Relaxed structures from a DFT study of the gas-phase ligand exchange Ru(CH3)Cp(CO)2 + AlH3 → RuH(CH3)(CO)2 + AlH2Cp

They can include metastable forms and fragments. Learned potentials proposed many of the starting structures.

A free molecule (3 C, 4 H, 2 O and 1 Ru atoms, singlet), relaxed in ωB97X-D3(BJ):
10
pbc="F F F"
Ru -0.155 0.389 -0.431
C 1.025 -1.308 -0.412
H 1.464 -1.675 0.528
H 1.87 -1.042 -1.086
H 0.479 -2.153 -0.88
C -1.138 2.063 -0.644
O -1.701 3.054 -0.709
C -1.047 -0.084 1.061
O -1.572 -0.391 2.035
H 0.774 1.146 0.537

The reactants' complex (1 Al, 8 C, 11 H, 2 O and 1 Ru atoms, singlet), relaxed in ωB97X-D3(BJ):
23
pbc="F F F"
Ru 0.051 -0.276 0.092
C 0.011 -2.002 1.364
H 0.369 -1.725 2.366
H 0.626 -2.839 1.004
H -1.029 -2.349 1.44
C -2.041 0.387 0.438
H -2.901 -0.275 0.35
C -1.296 0.65 1.63
H -1.463 0.186 2.601
C -0.265 1.576 1.32
H 0.472 1.973 2.017
C -0.379 1.918 -0.072
H 0.247 2.629 -0.609
C -1.476 1.187 -0.609
H -1.802 1.218 -1.648
C -0.133 -1.572 -1.261
O -0.318 -2.386 -2.038
C 1.908 -0.502 0.352
O 3.008 -0.665 0.604
Al 1.496 0.641 -2.161
H 0.261 1.112 -3.062
H 2.266 -0.682 -2.614
H 2.388 1.795 -1.504

An intermediate (1 Al, 8 C, 11 H, 2 O and 1 Ru atoms, singlet), relaxed in ωB97X-D3(BJ):
23
pbc="F F F"
Ru 0.812 0.245 -0.513
C 2.878 0.463 -0.145
H 3.408 -0.484 -0.326
H 3.349 1.233 -0.776
H 3.036 0.75 0.905
C -1.761 -1.466 0.691
H -2.092 -2.508 0.771
C -1.486 -0.853 -0.624
H -1.279 -1.416 -1.534
C -1.805 0.506 -0.55
H -1.819 1.198 -1.392
C -2.337 0.775 0.767
H -2.648 1.757 1.127
C -2.353 -0.394 1.489
H -2.695 -0.506 2.521
C 1.248 0.04 -2.346
O 1.548 -0.112 -3.438
C 0.692 2.144 -0.595
O 0.667 3.285 -0.595
Al 0.183 -1.342 1.228
H 0.552 0.362 1.215
H 0.774 -2.225 2.395
H 1.129 -1.451 -0.272
